Relaxed surfaces of CsCo6Ge8 (P6/mmm)

Miller indices refer to the conventional cell with roughly a = 5.0 Å, c = 12.7 Å. A slab's termination, or an adsorbate's site, needn't be the most stable one. Unless it was free, the lattice is the bulk crystal's, which may come from another functional.

A (0001) slab (12 Co, 2 Cs and 16 Ge atoms), relaxed in r2SCAN with the first 20 atoms held:
30
Lattice="4.8942 0 0 0 8.4769 0 0 0 29.6111" pbc="T T F"
Ge 0 0 12.841
Ge 2.447 4.238 12.841
Co 2.447 0 12.881
Co 1.224 2.119 12.881
Co 3.671 2.119 12.881
Co 0 4.238 12.881
Co 1.224 6.358 12.881
Co 3.671 6.358 12.881
Ge 2.447 1.413 14.806
Ge 0 2.826 14.806
Ge 0 5.651 14.806
Ge 2.447 7.064 14.806
Co 2.447 0 16.73
Co 1.224 2.119 16.73
Co 3.671 2.119 16.73
Co 0 4.238 16.73
Co 1.224 6.358 16.73
Co 3.671 6.358 16.73
Ge 0 0 16.77
Ge 2.447 4.238 16.77
Cs 0 0 8.606
Ge 2.447 1.447 10.925
Ge 0 2.857 10.918
Ge 0 5.62 10.918
Ge 2.447 7.03 10.925
Ge 2.447 1.381 18.693
Ge 0 2.791 18.686
Ge 0 5.686 18.686
Ge 2.447 7.096 18.693
Cs 2.447 4.238 21.005

A (0001) slab (6 Co, 1 Cs and 8 Ge atoms), relaxed in r2SCAN with the first 6 atoms held:
15
Lattice="4.8942 0 0 -2.4471 4.2385 0 0 0 26.8789" pbc="T T F"
Ge 2.447 1.413 12.073
Ge 0 2.826 12.073
Ge 0 0 14.038
Co 2.447 0 13.998
Co -1.224 2.119 13.998
Co 1.224 2.119 13.998
Ge 2.447 1.413 8.175
Ge 0 2.826 8.175
Ge 0 0 10.093
Co 2.447 0 10.148
Co -1.224 2.119 10.148
Co 1.224 2.119 10.148
Ge 2.447 1.413 15.948
Ge 0 2.826 15.948
Cs 0 0 18.297
